Relaxed structures from a DFT study of a neutral Si atom on Ga's site in clean GaAs(001)-c(4×4)β

They can include metastable forms and reference structures, such as a clean host or a free molecule. Learned potentials proposed many of the starting structures, and made any amorphous part.

A slab (As62Ga47H12Si), relaxed in r2SCAN+rVV10 with the first 28 atoms held:
122
Lattice="11.2954 0 0 0 11.2954 0 0 0 32.5" pbc="T T F"
H 3.413 0.589 6
H 9.061 0.589 6
H 5.058 2.235 6
H 10.706 2.235 6
H 0.589 3.413 6
H 6.237 3.413 6
H 3.413 6.237 6
H 9.061 6.237 6
H 5.058 7.882 6
H 10.706 7.882 6
H 0.589 9.061 6
H 6.237 9.061 6
As 4.236 1.412 6.994
As 9.883 1.412 6.994
As 1.412 4.236 6.994
As 7.06 4.236 6.994
As 4.236 7.06 6.994
As 9.883 7.06 6.994
As 1.412 9.883 6.994
As 7.06 9.883 6.994
Ga 0 0 8.406
Ga 5.648 0 8.406
Ga 2.824 2.824 8.406
Ga 8.472 2.824 8.406
Ga 0 5.648 8.406
Ga 5.648 5.648 8.406
Ga 2.824 8.472 8.406
Ga 8.472 8.472 8.406
As 1.423 1.373 9.815
As 7.07 1.373 9.819
As 4.197 4.246 9.821
As 9.844 4.247 9.815
As 1.423 7.021 9.819
As 7.072 7.02 9.814
As 4.196 9.895 9.815
As 9.845 9.894 9.821
Ga 5.609 2.784 11.203
Ga 11.257 2.786 11.191
Ga 5.61 8.433 11.189
Ga 11.259 8.434 11.203
Ga 2.749 5.574 11.267
Ga 8.397 5.573 11.262
Ga 2.749 11.221 11.261
Ga 8.397 11.222 11.267
As 4.187 1.362 12.623
As 9.842 1.372 12.618
As 4.196 7.02 12.616
As 9.836 7.012 12.622
As 1.34 4.165 12.662
As 6.996 4.171 12.666
As 1.35 9.821 12.667
As 6.988 9.812 12.66
Ga 2.771 2.758 14.054
Ga 8.434 2.767 14.054
Ga 5.588 5.608 14.051
Ga 11.229 5.596 14.054
Ga 2.792 8.417 14.053
Ga 8.422 8.408 14.051
Ga 5.579 11.238 14.054
Ga 11.238 11.258 14.054
As 7.011 1.347 15.442
As 4.174 4.191 15.45
As 1.37 7.001 15.442
As 9.822 9.839 15.449
As 1.36 1.356 15.481
As 9.826 4.186 15.485
As 7.01 7.003 15.475
As 4.181 9.831 15.492
Ga 5.592 2.762 16.831
Ga 11.255 8.425 16.831
Ga 11.244 2.772 16.9
Ga 2.762 5.593 16.87
Ga 8.41 5.596 16.903
Ga 5.605 8.411 16.901
Ga 2.763 11.242 16.91
Ga 8.412 11.243 16.87
As 9.816 1.345 18.295
As 4.196 1.39 18.278
As 6.983 4.148 18.275
As 1.37 4.194 18.302
As 4.171 6.988 18.299
As 9.863 7.028 18.269
As 1.325 9.814 18.285
As 7.022 9.839 18.306
Ga 8.383 2.745 19.7
Ga 2.788 2.788 19.72
Ga 5.533 5.502 19.692
Ga 11.264 5.63 19.699
Ga 2.746 8.412 19.691
Ga 8.512 8.476 19.693
Ga 11.219 11.224 19.72
Ga 5.596 11.267 19.691
As 1.352 1.362 21.045
As 7.047 6.965 20.958
As 4.11 9.901 21.036
As 9.857 4.154 21.072
As 7.008 1.344 21.165
As 4.159 4.166 21.237
As 1.372 7.002 21.165
As 9.844 9.852 21.24
Si 8.43 5.583 22.287
Ga 5.576 8.437 22.254
Ga 5.487 2.595 22.621
Ga 0.002 2.714 22.559
Ga 0.119 8.52 22.623
Ga 2.716 11.292 22.555
Ga 8.509 0.102 22.668
Ga 2.613 5.498 22.667
As 7.136 4.299 23.781
As 9.715 6.874 23.782
As 4.259 7.133 23.796
As 6.875 9.755 23.799
As 10.045 1.329 24.132
As 3.981 1.386 24.136
As 1.392 3.958 24.132
As 1.332 10.023 24.137
As 8.93 3.277 25.2
As 10.739 5.079 25.198
As 6.087 6.151 25.178
As 7.863 7.93 25.177
As 3.28 8.91 25.239
As 5.096 10.734 25.239

A slab (As62Ga47H12Si, net moment 1 μB), relaxed in r2SCAN+rVV10 with the first 28 atoms held:
122
Lattice="11.2954 0 0 0 11.2954 0 0 0 32.5" pbc="T T F"
H 3.413 0.589 6
H 9.061 0.589 6
H 5.058 2.235 6
H 10.706 2.235 6
H 0.589 3.413 6
H 6.237 3.413 6
H 3.413 6.237 6
H 9.061 6.237 6
H 5.058 7.882 6
H 10.706 7.882 6
H 0.589 9.061 6
H 6.237 9.061 6
As 4.236 1.412 6.994
As 9.883 1.412 6.994
As 1.412 4.236 6.994
As 7.06 4.236 6.994
As 4.236 7.06 6.994
As 9.883 7.06 6.994
As 1.412 9.883 6.994
As 7.06 9.883 6.994
Ga 0 0 8.406
Ga 5.648 0 8.406
Ga 2.824 2.824 8.406
Ga 8.472 2.824 8.406
Ga 0 5.648 8.406
Ga 5.648 5.648 8.406
Ga 2.824 8.472 8.406
Ga 8.472 8.472 8.406
As 1.423 1.373 9.815
As 7.07 1.373 9.819
As 4.198 4.245 9.822
As 9.845 4.247 9.814
As 1.423 7.021 9.819
As 7.071 7.021 9.814
As 4.196 9.895 9.814
As 9.845 9.894 9.822
Ga 5.611 2.783 11.204
Ga 11.257 2.787 11.192
Ga 5.609 8.434 11.19
Ga 11.259 8.433 11.203
Ga 2.749 5.573 11.269
Ga 8.397 5.573 11.258
Ga 2.749 11.22 11.259
Ga 8.396 11.223 11.268
As 4.187 1.359 12.622
As 9.841 1.373 12.62
As 4.195 7.02 12.618
As 9.834 7.01 12.619
As 1.339 4.166 12.664
As 6.999 4.172 12.665
As 1.351 9.82 12.667
As 6.987 9.813 12.661
Ga 2.772 2.755 14.049
Ga 5.591 5.608 14.05
Ga 8.421 8.407 14.048
Ga 8.438 2.774 14.059
Ga 11.224 5.597 14.056
Ga 2.789 8.415 14.058
Ga 5.578 11.236 14.057
Ga 11.238 11.257 14.051
As 7.009 1.354 15.44
As 4.174 4.189 15.442
As 1.359 7.004 15.445
As 9.824 9.833 15.444
As 1.359 1.357 15.477
As 9.832 4.188 15.499
As 7.013 7.002 15.476
As 4.182 9.826 15.498
Ga 5.593 2.772 16.832
Ga 11.246 8.425 16.846
Ga 8.417 11.246 16.85
Ga 11.258 2.771 16.912
Ga 2.752 5.583 16.855
Ga 8.416 5.608 16.912
Ga 5.605 8.4 16.908
Ga 2.755 11.238 16.904
As 9.822 1.332 18.285
As 4.183 1.396 18.27
As 1.388 4.195 18.319
As 6.981 4.158 18.274
As 4.148 6.969 18.288
As 9.868 7.029 18.296
As 1.322 9.823 18.295
As 7.035 9.845 18.285
Ga 5.575 11.247 19.647
Ga 2.786 2.768 19.746
Ga 8.429 2.778 19.672
Ga 5.538 5.524 19.692
Ga 11.259 5.605 19.728
Ga 2.731 8.393 19.685
Ga 8.492 8.48 19.703
Ga 11.225 11.236 19.74
As 7.003 7 20.927
As 4.105 9.891 21.009
As 1.336 1.384 21.099
As 6.999 1.352 21.095
As 9.858 4.144 21.075
As 1.383 6.992 21.187
As 9.855 9.858 21.249
As 4.195 4.127 21.292
Ga 5.574 8.432 22.218
Ga 8.322 5.535 22.32
Ga 2.745 11.279 22.51
Ga 8.529 0.155 22.639
Si 5.634 2.63 22.559
Ga 11.248 2.775 22.58
Ga 2.608 5.512 22.745
Ga 0.124 8.51 22.677
As 6.924 9.784 23.711
As 9.653 6.956 23.783
As 4.295 7.182 23.842
As 6.927 4.249 23.858
As 4.142 1.4 23.978
As 1.402 10.044 24.141
As 9.976 1.396 24.156
As 1.248 4.082 24.211
As 8.786 3.277 25.222
As 3.349 8.977 25.249
As 5.211 10.781 25.188
As 10.569 5.168 25.262
As 7.871 8.096 25.256
As 6.024 6.487 25.445

A slab (As62Ga47H12Si), relaxed in r2SCAN+rVV10 with the first 28 atoms held:
122
Lattice="11.2954 0 0 0 11.2954 0 0 0 32.5" pbc="T T F"
H 3.413 0.589 6
H 9.061 0.589 6
H 5.058 2.235 6
H 10.706 2.235 6
H 0.589 3.413 6
H 6.237 3.413 6
H 3.413 6.237 6
H 9.061 6.237 6
H 5.058 7.882 6
H 10.706 7.882 6
H 0.589 9.061 6
H 6.237 9.061 6
As 4.236 1.412 6.994
As 9.883 1.412 6.994
As 1.412 4.236 6.994
As 7.06 4.236 6.994
As 4.236 7.06 6.994
As 9.883 7.06 6.994
As 1.412 9.883 6.994
As 7.06 9.883 6.994
Ga 0 0 8.406
Ga 5.648 0 8.406
Ga 2.824 2.824 8.406
Ga 8.472 2.824 8.406
Ga 0 5.648 8.406
Ga 5.648 5.648 8.406
Ga 2.824 8.472 8.406
Ga 8.472 8.472 8.406
As 1.424 1.372 9.815
As 7.07 1.373 9.82
As 4.197 4.247 9.821
As 9.845 4.246 9.815
As 1.422 7.021 9.82
As 7.071 7.021 9.814
As 4.196 9.896 9.815
As 9.845 9.894 9.821
Ga 5.611 2.786 11.203
Ga 11.259 2.785 11.192
Ga 5.609 8.434 11.19
Ga 11.257 8.432 11.203
Ga 2.749 5.574 11.268
Ga 8.397 5.573 11.258
Ga 2.749 11.221 11.262
Ga 8.397 11.222 11.268
As 4.189 1.364 12.622
As 9.843 1.371 12.619
As 4.195 7.02 12.617
As 9.833 7.009 12.621
As 1.341 4.165 12.664
As 6.998 4.174 12.665
As 1.348 9.819 12.666
As 6.987 9.812 12.662
Ga 2.776 2.76 14.055
Ga 8.437 2.772 14.054
Ga 5.592 5.612 14.052
Ga 11.224 5.592 14.054
Ga 2.786 8.415 14.054
Ga 8.418 8.404 14.052
Ga 5.582 11.243 14.054
Ga 11.236 11.254 14.055
As 7.016 1.355 15.442
As 4.183 4.193 15.448
As 1.362 6.996 15.442
As 9.82 9.83 15.448
As 1.361 1.356 15.477
As 9.827 4.186 15.493
As 7.008 7.004 15.484
As 4.178 9.835 15.485
Ga 5.608 2.776 16.837
Ga 11.24 8.409 16.837
Ga 11.25 2.767 16.901
Ga 2.762 5.589 16.862
Ga 8.409 5.595 16.914
Ga 5.596 8.421 16.899
Ga 2.762 11.243 16.905
Ga 8.416 11.243 16.862
As 9.829 1.33 18.293
As 4.199 1.395 18.27
As 1.386 4.182 18.3
As 6.99 4.152 18.296
As 4.152 6.999 18.289
As 9.858 7.02 18.29
As 1.32 9.812 18.277
As 7.012 9.858 18.296
Ga 5.613 0.011 19.69
Ga 8.421 2.744 19.703
Ga 2.82 2.796 19.726
Ga 5.533 5.542 19.685
Ga 11.264 5.593 19.703
Ga 2.707 8.396 19.69
Ga 8.471 8.474 19.686
Ga 11.213 11.194 19.726
As 7.001 7.009 20.938
As 4.111 9.899 21.026
As 1.385 1.331 21.069
As 9.917 4.094 21.057
As 7.016 1.364 21.175
As 4.16 4.198 21.238
As 1.351 6.995 21.175
As 9.813 9.85 21.237
Ga 8.437 5.572 22.256
Ga 5.584 8.424 22.289
Si 2.75 11.259 22.446
Ga 5.51 2.65 22.62
Ga 0.003 2.714 22.599
Ga 0.066 8.502 22.619
Ga 8.498 0.107 22.686
Ga 2.608 5.513 22.686
As 7.116 4.271 23.817
As 9.738 6.896 23.816
As 4.273 7.117 23.836
As 6.894 9.736 23.833
As 3.905 1.332 23.995
As 1.38 10.107 23.995
As 10.026 1.333 24.16
As 1.38 3.987 24.162
As 6.118 6.098 25.224
As 7.91 7.893 25.225
As 3.262 8.954 25.195
As 5.059 10.747 25.196
As 8.907 3.283 25.251
As 10.726 5.106 25.251

A slab (As62Ga47H12Si), relaxed in r2SCAN+rVV10 with the first 28 atoms held:
122
Lattice="11.2954 0 0 0 11.2954 0 0 0 32.5" pbc="T T F"
H 3.413 0.589 6
H 9.061 0.589 6
H 5.058 2.235 6
H 10.706 2.235 6
H 0.589 3.413 6
H 6.237 3.413 6
H 3.413 6.237 6
H 9.061 6.237 6
H 5.058 7.882 6
H 10.706 7.882 6
H 0.589 9.061 6
H 6.237 9.061 6
As 4.236 1.412 6.994
As 9.883 1.412 6.994
As 1.412 4.236 6.994
As 7.06 4.236 6.994
As 4.236 7.06 6.994
As 9.883 7.06 6.994
As 1.412 9.883 6.994
As 7.06 9.883 6.994
Ga 0 0 8.406
Ga 5.648 0 8.406
Ga 2.824 2.824 8.406
Ga 8.472 2.824 8.406
Ga 0 5.648 8.406
Ga 5.648 5.648 8.406
Ga 2.824 8.472 8.406
Ga 8.472 8.472 8.406
As 1.423 1.373 9.815
As 7.07 1.373 9.819
As 4.196 4.245 9.822
As 9.845 4.246 9.813
As 1.423 7.02 9.819
As 7.072 7.022 9.815
As 4.197 9.895 9.813
As 9.845 9.894 9.822
Ga 5.608 2.781 11.203
Ga 11.256 2.785 11.193
Ga 5.611 8.437 11.19
Ga 11.26 8.432 11.203
Ga 2.745 5.571 11.269
Ga 8.401 5.575 11.257
Ga 2.749 11.22 11.259
Ga 8.396 11.223 11.269
As 4.187 1.356 12.625
As 9.842 1.372 12.62
As 4.195 7.02 12.612
As 9.84 7.008 12.623
As 1.334 4.165 12.668
As 6.998 4.173 12.657
As 1.351 9.82 12.665
As 6.986 9.818 12.666
Ga 2.767 2.75 14.049
Ga 5.593 5.61 14.04
Ga 8.426 8.41 14.045
Ga 8.432 2.774 14.051
Ga 11.225 5.594 14.07
Ga 2.791 8.415 14.051
Ga 5.578 11.241 14.07
Ga 11.239 11.256 14.053
As 7.01 1.369 15.449
As 4.181 4.188 15.43
As 1.376 7.003 15.449
As 9.825 9.832 15.444
As 1.359 1.352 15.481
As 9.812 4.185 15.501
As 7.011 7.004 15.468
As 4.178 9.818 15.501
Ga 5.571 2.77 16.842
Ga 11.252 8.421 16.84
Ga 8.415 11.246 16.85
Ga 11.241 2.764 16.903
Ga 2.765 5.565 16.852
Ga 8.409 5.622 16.915
Ga 5.628 8.414 16.906
Ga 2.759 11.235 16.912
As 9.806 1.335 18.281
As 4.198 1.379 18.276
As 1.376 4.194 18.284
As 6.957 4.178 18.318
As 4.182 6.959 18.312
As 9.868 7.024 18.283
As 1.333 9.803 18.287
As 7.022 9.865 18.291
Ga 8.414 2.734 19.734
Ga 2.796 2.793 19.696
Si 5.543 5.544 19.68
Ga 11.272 5.604 19.708
Ga 2.737 8.411 19.734
Ga 8.481 8.478 19.671
Ga 11.217 11.219 19.728
Ga 5.602 11.274 19.708
As 6.971 6.969 20.908
As 1.368 1.367 21.035
As 9.91 4.109 21.044
As 4.108 9.911 21.044
As 7.012 1.348 21.179
As 4.209 4.209 21.183
As 1.348 7.011 21.179
As 9.834 9.833 21.236
Ga 8.424 5.545 22.26
Ga 5.546 8.425 22.256
Ga 2.714 0.008 22.549
Ga 0.01 2.716 22.546
Ga 8.516 0.09 22.677
Ga 5.54 2.631 22.667
Ga 2.631 5.539 22.667
Ga 0.091 8.516 22.677
As 7.123 4.273 23.837
As 9.718 6.9 23.789
As 4.274 7.124 23.833
As 6.9 9.718 23.787
As 10.055 1.331 24.127
As 3.971 1.412 24.105
As 1.413 3.969 24.105
As 1.331 10.053 24.13
As 8.945 3.28 25.233
As 10.748 5.107 25.194
As 6.112 6.115 25.223
As 7.904 7.906 25.209
As 3.283 8.942 25.232
As 5.109 10.747 25.194

A slab (As62Ga47H12Si), relaxed in r2SCAN+rVV10 with the first 28 atoms held:
122
Lattice="11.2954 0 0 0 11.2954 0 0 0 32.5" pbc="T T F"
H 3.413 0.589 6
H 9.061 0.589 6
H 5.058 2.235 6
H 10.706 2.235 6
H 0.589 3.413 6
H 6.237 3.413 6
H 3.413 6.237 6
H 9.061 6.237 6
H 5.058 7.882 6
H 10.706 7.882 6
H 0.589 9.061 6
H 6.237 9.061 6
As 4.236 1.412 6.994
As 9.883 1.412 6.994
As 1.412 4.236 6.994
As 7.06 4.236 6.994
As 4.236 7.06 6.994
As 9.883 7.06 6.994
As 1.412 9.883 6.994
As 7.06 9.883 6.994
Ga 0 0 8.406
Ga 5.648 0 8.406
Ga 2.824 2.824 8.406
Ga 8.472 2.824 8.406
Ga 0 5.648 8.406
Ga 5.648 5.648 8.406
Ga 2.824 8.472 8.406
Ga 8.472 8.472 8.406
As 1.423 1.373 9.813
As 7.069 1.372 9.821
As 4.197 4.246 9.82
As 9.847 4.247 9.816
As 1.422 7.021 9.821
As 7.071 7.021 9.812
As 4.197 9.895 9.816
As 9.844 9.894 9.82
Ga 5.606 2.783 11.203
Ga 11.262 2.787 11.192
Ga 5.61 8.432 11.19
Ga 11.257 8.435 11.203
Ga 2.751 5.573 11.269
Ga 8.398 5.577 11.257
Ga 2.747 11.222 11.259
Ga 8.395 11.218 11.27
As 4.18 1.363 12.625
As 9.844 1.371 12.614
As 4.197 7.019 12.618
As 9.832 7.016 12.623
As 1.347 4.163 12.667
As 6.998 4.175 12.657
As 1.348 9.822 12.665
As 6.988 9.805 12.666
Ga 8.436 2.772 14.042
Ga 5.595 5.607 14.049
Ga 11.231 5.601 14.046
Ga 5.57 11.233 14.048
Ga 2.774 2.757 14.071
Ga 2.79 8.419 14.051
Ga 8.42 8.404 14.068
Ga 11.236 11.258 14.052
As 7.009 1.353 15.421
As 1.364 7.005 15.435
As 1.348 1.354 15.491
As 4.195 4.19 15.457
As 9.83 4.187 15.476
As 7.008 6.988 15.493
As 4.177 9.83 15.492
As 9.824 9.845 15.457
Ga 5.602 2.741 16.84
Ga 2.765 5.597 16.85
Ga 11.252 8.421 16.839
Ga 11.248 2.796 16.906
Ga 8.44 5.594 16.914
Ga 5.596 8.408 16.906
Ga 2.756 11.238 16.913
Ga 8.385 11.245 16.852
As 4.188 1.393 18.275
As 9.788 1.356 18.309
As 7.018 4.12 18.315
As 1.395 4.197 18.289
As 4.159 6.978 18.285
As 9.863 7.032 18.282
As 1.314 9.821 18.287
As 7.021 9.847 18.288
Si 8.414 2.741 19.686
Ga 2.799 2.796 19.734
Ga 5.527 5.531 19.721
Ga 11.267 5.601 19.683
Ga 2.737 8.407 19.701
Ga 8.484 8.479 19.696
Ga 5.601 11.276 19.67
Ga 11.217 11.212 19.761
As 7.004 7.011 20.931
As 1.371 1.352 21.043
As 9.854 4.076 21.009
As 4.118 9.91 21.027
As 7.047 1.394 21.121
As 1.35 6.997 21.17
As 9.843 9.828 21.249
As 4.165 4.174 21.25
Ga 8.395 5.567 22.262
Ga 5.569 8.438 22.25
Ga 11.284 2.679 22.539
Ga 2.731 11.282 22.545
Ga 8.531 0.098 22.669
Ga 5.541 2.66 22.667
Ga 2.617 5.52 22.679
Ga 0.106 8.495 22.68
As 9.744 6.868 23.79
As 4.268 7.14 23.816
As 6.887 9.755 23.786
As 7.125 4.278 23.851
As 10.05 1.321 24.141
As 4.018 1.373 24.092
As 1.354 3.97 24.096
As 1.34 10.045 24.129
As 8.933 3.267 25.245
As 10.737 5.089 25.232
As 6.106 6.148 25.21
As 7.918 7.922 25.175
As 3.285 8.933 25.24
As 5.114 10.743 25.232

A slab (As62Ga47H12Si), relaxed in r2SCAN+rVV10 with the first 28 atoms held:
122
Lattice="11.2954 0 0 0 11.2954 0 0 0 32.5" pbc="T T F"
H 3.413 0.589 6
H 9.061 0.589 6
H 5.058 2.235 6
H 10.706 2.235 6
H 0.589 3.413 6
H 6.237 3.413 6
H 3.413 6.237 6
H 9.061 6.237 6
H 5.058 7.882 6
H 10.706 7.882 6
H 0.589 9.061 6
H 6.237 9.061 6
As 4.236 1.412 6.994
As 9.883 1.412 6.994
As 1.412 4.236 6.994
As 7.06 4.236 6.994
As 4.236 7.06 6.994
As 9.883 7.06 6.994
As 1.412 9.883 6.994
As 7.06 9.883 6.994
Ga 0 0 8.406
Ga 5.648 0 8.406
Ga 2.824 2.824 8.406
Ga 8.472 2.824 8.406
Ga 0 5.648 8.406
Ga 5.648 5.648 8.406
Ga 2.824 8.472 8.406
Ga 8.472 8.472 8.406
As 1.422 1.372 9.816
As 7.071 1.373 9.819
As 4.198 4.248 9.822
As 9.845 4.246 9.813
As 1.423 7.021 9.819
As 7.07 7.021 9.814
As 4.196 9.895 9.813
As 9.845 9.894 9.822
Ga 5.614 2.787 11.203
Ga 11.254 2.784 11.193
Ga 5.609 8.435 11.19
Ga 11.258 8.431 11.203
Ga 2.751 5.577 11.27
Ga 8.398 5.573 11.257
Ga 2.747 11.218 11.259
Ga 8.395 11.222 11.269
As 4.187 1.362 12.614
As 9.837 1.372 12.624
As 4.195 7.026 12.622
As 9.834 7.008 12.619
As 1.34 4.165 12.658
As 7.004 4.174 12.667
As 1.35 9.815 12.668
As 6.986 9.812 12.662
Ga 2.774 2.757 14.043
Ga 5.6 5.617 14.047
Ga 8.419 8.403 14.049
Ga 11.232 11.249 14.049
Ga 8.435 2.772 14.069
Ga 11.226 5.592 14.05
Ga 2.788 8.418 14.069
Ga 5.575 11.243 14.05
As 6.995 1.354 15.448
As 4.183 4.19 15.43
As 1.361 6.988 15.448
As 9.821 9.828 15.444
As 1.361 1.354 15.467
As 9.841 4.187 15.501
As 7.012 7.005 15.483
As 4.18 9.847 15.5
Ga 5.596 2.795 16.843
Ga 11.244 8.413 16.839
Ga 8.407 11.238 16.849
Ga 11.249 2.742 16.905
Ga 2.789 5.59 16.852
Ga 8.417 5.598 16.913
Ga 5.604 8.423 16.904
Ga 2.736 11.243 16.914
As 9.808 1.326 18.279
As 4.169 1.418 18.309
As 6.997 4.148 18.286
As 1.416 4.167 18.316
As 4.152 7 18.28
As 9.872 7.014 18.284
As 1.323 9.805 18.285
As 7.012 9.869 18.291
Ga 8.411 2.735 19.706
Si 2.785 2.783 19.712
Ga 5.526 5.529 19.659
Ga 11.271 5.607 19.735
Ga 2.738 8.408 19.706
Ga 8.48 8.477 19.686
Ga 11.219 11.221 19.705
Ga 5.604 11.274 19.735
As 6.995 6.994 20.917
As 1.395 1.393 21.015
As 9.889 4.116 21.043
As 4.114 9.891 21.043
As 7.018 1.355 21.181
As 4.127 4.127 21.187
As 1.356 7.017 21.181
As 9.847 9.848 21.229
Ga 8.417 5.582 22.259
Ga 5.584 8.419 22.255
Ga 2.757 0 22.545
Ga 0.001 2.758 22.543
Ga 8.514 0.082 22.674
Ga 5.509 2.593 22.672
Ga 2.592 5.507 22.672
Ga 0.082 8.514 22.673
As 7.1 4.273 23.801
As 9.72 6.895 23.813
As 4.273 7.101 23.796
As 6.894 9.721 23.811
As 10.076 1.318 24.099
As 3.979 1.378 24.142
As 1.378 3.977 24.142
As 1.318 10.074 24.102
As 8.92 3.247 25.196
As 10.711 5.085 25.231
As 6.091 6.095 25.206
As 7.889 7.891 25.219
As 3.248 8.917 25.195
As 5.086 10.711 25.231

A slab (As62Ga47H12Si), relaxed in r2SCAN+rVV10 with the first 28 atoms held:
122
Lattice="11.2954 0 0 0 11.2954 0 0 0 32.5" pbc="T T F"
H 3.413 0.589 6
H 9.061 0.589 6
H 5.058 2.235 6
H 10.706 2.235 6
H 0.589 3.413 6
H 6.237 3.413 6
H 3.413 6.237 6
H 9.061 6.237 6
H 5.058 7.882 6
H 10.706 7.882 6
H 0.589 9.061 6
H 6.237 9.061 6
As 4.236 1.412 6.994
As 9.883 1.412 6.994
As 1.412 4.236 6.994
As 7.06 4.236 6.994
As 4.236 7.06 6.994
As 9.883 7.06 6.994
As 1.412 9.883 6.994
As 7.06 9.883 6.994
Ga 0 0 8.406
Ga 5.648 0 8.406
Ga 2.824 2.824 8.406
Ga 8.472 2.824 8.406
Ga 0 5.648 8.406
Ga 5.648 5.648 8.406
Ga 2.824 8.472 8.406
Ga 8.472 8.472 8.406
As 1.422 1.374 9.814
As 7.072 1.368 9.823
As 4.192 4.248 9.824
As 9.846 4.246 9.811
As 1.428 7.019 9.822
As 7.07 7.021 9.809
As 4.197 9.894 9.814
As 9.843 9.899 9.823
Ga 5.603 2.778 11.197
Ga 11.256 2.787 11.19
Ga 8.397 5.573 11.247
Ga 5.612 8.432 11.188
Ga 11.265 8.441 11.196
Ga 2.749 5.574 11.284
Ga 2.749 11.222 11.256
Ga 8.397 11.221 11.284
As 4.184 1.36 12.619
As 9.844 1.385 12.63
As 6.997 4.173 12.647
As 4.21 7.021 12.629
As 9.835 7.011 12.602
As 1.327 4.163 12.675
As 1.353 9.824 12.663
As 6.986 9.797 12.673
Ga 2.769 2.752 14.055
Ga 8.408 2.774 14.054
Ga 5.595 5.583 14.052
Ga 11.223 5.623 14.053
Ga 2.795 8.424 14.053
Ga 8.448 8.402 14.051
Ga 5.572 11.235 14.053
Ga 11.244 11.261 14.055
As 7.008 1.347 15.431
As 4.173 4.188 15.44
As 1.371 7.005 15.431
As 9.825 9.839 15.44
As 1.353 1.364 15.481
As 9.8 4.215 15.517
As 7.04 6.975 15.509
As 4.188 9.824 15.492
Ga 5.602 2.771 16.82
Ga 11.246 8.416 16.819
Ga 11.251 2.765 16.945
Ga 2.762 5.594 16.855
Si 8.413 5.594 16.903
Ga 5.599 8.417 16.945
Ga 2.763 11.243 16.921
Ga 8.411 11.243 16.855
As 9.826 6.985 18.245
As 9.817 1.316 18.282
As 4.209 1.403 18.276
As 1.4 4.194 18.289
As 7.026 4.186 18.251
As 4.142 6.99 18.285
As 1.313 9.802 18.283
As 7.021 9.869 18.293
Ga 8.442 2.74 19.709
Ga 2.804 2.789 19.74
Ga 5.533 5.559 19.696
Ga 11.269 5.572 19.709
Ga 2.732 8.413 19.712
Ga 8.454 8.475 19.697
Ga 11.219 11.21 19.74
Ga 5.595 11.282 19.712
As 7.003 7.007 20.944
As 1.362 1.353 21.04
As 4.106 9.904 21.036
As 9.904 4.107 21.056
As 7.004 1.376 21.156
As 4.186 4.171 21.228
As 1.34 7.007 21.157
As 9.84 9.825 21.228
Ga 8.433 5.577 22.267
Ga 5.57 8.442 22.266
Ga 0.009 2.708 22.558
Ga 2.719 11.29 22.552
Ga 8.498 0.096 22.659
Ga 5.513 2.623 22.679
Ga 2.619 5.512 22.659
Ga 0.093 8.499 22.679
As 7.125 4.274 23.818
As 9.737 6.886 23.815
As 4.267 7.124 23.811
As 6.887 9.744 23.811
As 10.039 1.321 24.119
As 3.97 1.386 24.124
As 1.394 3.972 24.121
As 1.329 10.041 24.125
As 8.922 3.272 25.229
As 10.739 5.09 25.228
As 6.113 6.106 25.208
As 7.907 7.9 25.207
As 3.273 8.919 25.23
As 5.092 10.738 25.23
